Relaxed structures: Si/Si0.9375Ge0.0625 on Ge(001)

Each layer is strained to the substrate's lattice, and an alloy is one quasirandom cell.

A superlattice of the two layers (Ge2Si94), relaxed in r2SCAN:
96
Lattice="7.9903 0 0 0 7.9903 0 0 0 31.6483" pbc="T T T"
Si 3.995 -0.001 0.655
Si 0 3.997 0.656
Si 3.995 3.996 0.653
Si 0 7.988 0.658
Si 1.998 3.996 1.972
Si 5.992 3.996 1.971
Si 1.998 7.989 1.972
Si 5.992 7.989 1.972
Si 1.998 1.998 3.288
Si 5.992 1.998 3.288
Si 1.998 5.993 3.29
Si 5.992 5.993 3.289
Si 0 1.998 4.605
Si 3.995 1.998 4.606
Si 0 5.993 4.606
Si 3.995 5.993 4.607
Si 0 0 5.922
Si 3.995 0 5.923
Si 0 3.995 5.923
Si 3.995 3.995 5.923
Si 1.997 0 7.239
Si 5.993 0 7.24
Si 1.997 3.995 7.24
Si 5.993 3.995 7.24
Si 1.998 1.998 8.556
Si 5.993 1.998 8.557
Si 1.997 5.993 8.557
Si 5.993 5.993 8.557
Si 0 1.998 9.873
Si 3.995 1.998 9.874
Si 0 5.993 9.874
Si 3.995 5.993 9.874
Si 0 0.001 11.191
Si 3.995 0 11.191
Si 0 3.995 11.191
Si 3.995 3.995 11.191
Si 1.998 0 12.508
Si 5.993 0 12.507
Si 1.998 3.995 12.509
Si 5.993 3.995 12.508
Si 1.998 1.997 13.826
Si 5.993 1.997 13.824
Si 1.998 5.993 13.826
Si 5.992 5.993 13.825
Si -0.001 1.997 15.142
Si 3.996 1.997 15.142
Si -0.001 5.994 15.141
Si 3.996 5.994 15.14
Si -0.001 0 16.46
Si 3.996 0.002 16.458
Si 3.997 3.993 16.455
Si 7.988 3.995 16.457
Si 1.999 0 17.775
Si 5.991 0 17.777
Si 1.999 3.995 17.766
Si 5.991 3.995 17.777
Si 1.998 2.003 19.086
Si 5.993 1.997 19.095
Si 1.999 5.987 19.087
Si 5.992 5.993 19.096
Si 0.005 2.001 20.403
Si 3.991 2.001 20.411
Si 0.005 5.989 20.408
Si 3.991 5.989 20.411
Si 0.026 0.005 21.708
Si 3.97 0 21.717
Si 0.001 3.99 21.73
Si 3.994 3.995 21.739
Si 1.993 0.003 23.052
Ge 5.998 0.004 23.053
Si 1.993 3.992 23.053
Si 5.997 3.992 23.055
Si 1.997 1.999 24.381
Si 5.994 2.023 24.403
Si 1.972 5.992 24.36
Si 6.018 5.967 24.382
Si 0.004 2.002 25.709
Si 3.991 2.002 25.71
Si 0.004 5.988 25.708
Ge 3.991 5.988 25.709
Si 0 0.001 27.024
Si 3.995 0.025 27.045
Si 0.005 3.994 27.033
Si 3.99 3.969 27.055
Si 1.994 0.005 28.351
Si 5.996 0.005 28.351
Si 1.994 3.99 28.362
Si 5.997 3.99 28.353
Si 1.992 1.996 29.678
Si 5.998 1.997 29.674
Si 1.998 5.994 29.669
Si 5.993 5.993 29.664
Si -0.001 1.997 30.996
Si 3.996 1.997 30.986
Si -0.001 5.993 30.985
Si 3.996 5.993 30.984
